Relaxed crystal structures

Tb2Mg3Ni2 (Cmmm), relaxed in PBE:
{"group": "Cmmm", "cell": {"a": 4.034, "b": 21.01, "c": 3.607}, "sites": [["Tb", "4i", 0, 0.1772, 0], ["Mg", "2a", 0, 0, 0], ["Mg", "4j", 0, 0.4198, 0.5], ["Ni", "4j", 0, 0.2864, 0.5]]}

TbMg7 (Im-3m), relaxed in PBE:
{"group": "Im-3m", "cell": {"a": 7.312}, "sites": [["Tb", "2a", 0, 0, 0], ["Mg", "6b", 0, 0.5, 0.5], ["Mg", "8c", 0.25, 0.25, 0.25]]}

TbMg7 (R-3m), no spin, relaxed in PBE:
{"group": "R-3m", "cell": {"a": 5.073, "c": 25.914}, "sites": [["Tb", "3a", 0, 0, 0], ["Mg", "6c", 0, 0, 0.1258], ["Mg", "6c", 0, 0, 0.2553], ["Mg", "6c", 0, 0, 0.3822], ["Mg", "3b", 0, 0, 0.5]]}

TbMg6 (R-3m), relaxed in PBE:
{"group": "R-3m", "cell": {"a": 5.129, "c": 22.388}, "sites": [["Tb", "3a", 0, 0, 0], ["Mg", "6c", 0, 0, 0.1421], ["Mg", "6c", 0, 0, 0.279], ["Mg", "6c", 0, 0, 0.4222]]}

TbMg8 (P-3m1), no spin, relaxed in PBE:
{"group": "P-3m1", "cell": {"a": 5.095, "c": 9.646}, "sites": [["Tb", "1a", 0, 0, 0], ["Mg", "2d", "1/3", "2/3", 0.1469], ["Mg", "2d", "2/3", "1/3", 0.195], ["Mg", "2c", 0, 0, 0.3376], ["Mg", "2d", "1/3", "2/3", 0.4703]]}

TbMg5 (P6/mmm), no spin, relaxed in PBE:
{"group": "P6/mmm", "cell": {"a": 5.098, "c": 6.609}, "sites": [["Tb", "1a", 0, 0, 0], ["Mg", "1b", 0, 0, 0.5], ["Mg", "4h", "1/3", "2/3", 0.2504]]}

TbMg9 (R-3m), no spin, relaxed in PBE:
{"group": "R-3m", "cell": {"a": 5.069, "c": 32.368}, "sites": [["Tb", "3a", 0, 0, 0], ["Mg", "6c", 0, 0, 0.0997], ["Mg", "6c", 0, 0, 0.1955], ["Mg", "6c", 0, 0, 0.2913], ["Mg", "6c", 0, 0, 0.3953], ["Mg", "3b", 0, 0, 0.5]]}

TbMg6 (R-3m), relaxed in PBE:
{"group": "R-3m", "cell": {"a": 5.128, "c": 44.263}, "sites": [["Tb", "6c", 0, 0, 0.2871], ["Mg", "3a", 0, 0, 0], ["Mg", "6c", 0, 0, 0.0747], ["Mg", "6c", 0, 0, 0.1445], ["Mg", "6c", 0, 0, 0.2139], ["Mg", "6c", 0, 0, 0.3572], ["Mg", "6c", 0, 0, 0.4275], ["Mg", "3b", 0, 0, 0.5]]}

TbMg6 (R-3m), no spin, relaxed in PBE:
{"group": "R-3m", "cell": {"a": 5.09, "c": 45.632}, "sites": [["Tb", "6c", 0, 0, 0.0719], ["Mg", "3a", 0, 0, 0], ["Mg", "6c", 0, 0, 0.1436], ["Mg", "6c", 0, 0, 0.2173], ["Mg", "6c", 0, 0, 0.2921], ["Mg", "6c", 0, 0, 0.3644], ["Mg", "6c", 0, 0, 0.4343], ["Mg", "3b", 0, 0, 0.5]]}

TbMg7 (R-3m), relaxed in PBE:
{"group": "R-3m", "cell": {"a": 5.111, "c": 50.547}, "sites": [["Tb", "6c", 0, 0, 0.3737], ["Mg", "3a", 0, 0, 0], ["Mg", "6c", 0, 0, 0.066], ["Mg", "6c", 0, 0, 0.1274], ["Mg", "6c", 0, 0, 0.1883], ["Mg", "6c", 0, 0, 0.2516], ["Mg", "6c", 0, 0, 0.3126], ["Mg", "6c", 0, 0, 0.4381], ["Mg", "3b", 0, 0, 0.5]]}

TbMg9 (R-3m), relaxed in PBE:
{"group": "R-3m", "cell": {"a": 5.113, "c": 62.809}, "sites": [["Tb", "6c", 0, 0, 0.3006], ["Mg", "3a", 0, 0, 0], ["Mg", "6c", 0, 0, 0.0531], ["Mg", "6c", 0, 0, 0.1021], ["Mg", "6c", 0, 0, 0.1509], ["Mg", "6c", 0, 0, 0.1997], ["Mg", "6c", 0, 0, 0.249], ["Mg", "6c", 0, 0, 0.3498], ["Mg", "6c", 0, 0, 0.3992], ["Mg", "6c", 0, 0, 0.4503], ["Mg", "3b", 0, 0, 0.5]]}

TbMgIn (P-62m), relaxed in PBE:
{"group": "P-62m", "cell": {"a": 7.554, "c": 4.699}, "sites": [["Tb", "3f", 0.5654, 0, 0], ["Mg", "3g", 0.2416, 0, 0.5], ["In", "2d", "1/3", "2/3", 0.5], ["In", "1a", 0, 0, 0]]}
